Relaxed structures from a DFT study of gaseous CoF(OH); name: fluoro(hydroxo)cobalt

They can include metastable forms and fragments. An ion may have rearranged or come apart. Learned potentials proposed many of the starting structures.

The neutral form of CoF(OH) (1 Co, 1 F, 1 H and 1 O atoms, quartet), relaxed in ωB97X-D3(BJ):
4
pbc="F F F"
Co 0.508 -0.144 -0.291
F 1.918 -0.808 -1.099
O -0.838 0.684 0.481
H -1.588 0.268 0.909

The cation of CoF(OH) (1 Co, 1 F, 1 H and 1 O atoms, charge +1, quintet), relaxed in ωB97X-D3(BJ):
4
pbc="F F F"
Co 0.54 -0.205 -0.311
F 1.911 -0.722 -1.125
O -0.826 0.312 0.489
H -1.625 0.615 0.948

The anion of CoF(OH) (1 Co, 1 F, 1 H and 1 O atoms, charge -1, triplet), relaxed in ωB97X-D3(BJ):
4
pbc="F F F"
Co 0.495 -0.104 -0.283
F 1.948 -0.892 -1.054
O -0.918 0.805 0.457
H -1.525 0.191 0.88
